Relaxed crystal structures

Rb2YBiS4 (R-3m), relaxed in r2SCAN+rVV10:
{"group": "R-3m", "cell": {"a": 4.085, "c": 45.905}, "sites": [["Bi", "3a", 0, 0, 0], ["Y", "3b", 0, 0, 0.5], ["Rb", "6c", 0, 0, 0.249], ["S", "6c", 0, 0, 0.1348], ["S", "6c", 0, 0, 0.3678]]}

Rb2YBiS4 (P2/m), relaxed in r2SCAN+rVV10:
{"group": "P2/m", "cell": {"a": 7.122, "b": 4.084, "c": 7.961, "beta": 107.09}, "sites": [["Bi", "1a", 0, 0, 0], ["Y", "1e", 0.5, 0.5, 0], ["Rb", "1f", 0, 0.5, 0.5], ["Rb", "1g", 0.5, 0, 0.5], ["S", "2m", 0.7252, 0, 0.1957], ["S", "2n", 0.2408, 0.5, 0.1999]]}

Rb2YBiS4 (P2/c), relaxed in r2SCAN+rVV10:
{"group": "P2/c", "cell": {"a": 7.973, "b": 8.211, "c": 7.085, "beta": 107.38}, "sites": [["Bi", "2e", 0, 0.1278, 0.25], ["Y", "2e", 0, 0.6245, 0.25], ["Rb", "2f", 0.5, 0.3752, 0.25], ["Rb", "2f", 0.5, 0.8762, 0.25], ["S", "4g", 0.1995, 0.1312, 0.9786], ["S", "4g", 0.1961, 0.6198, 0.9861]]}
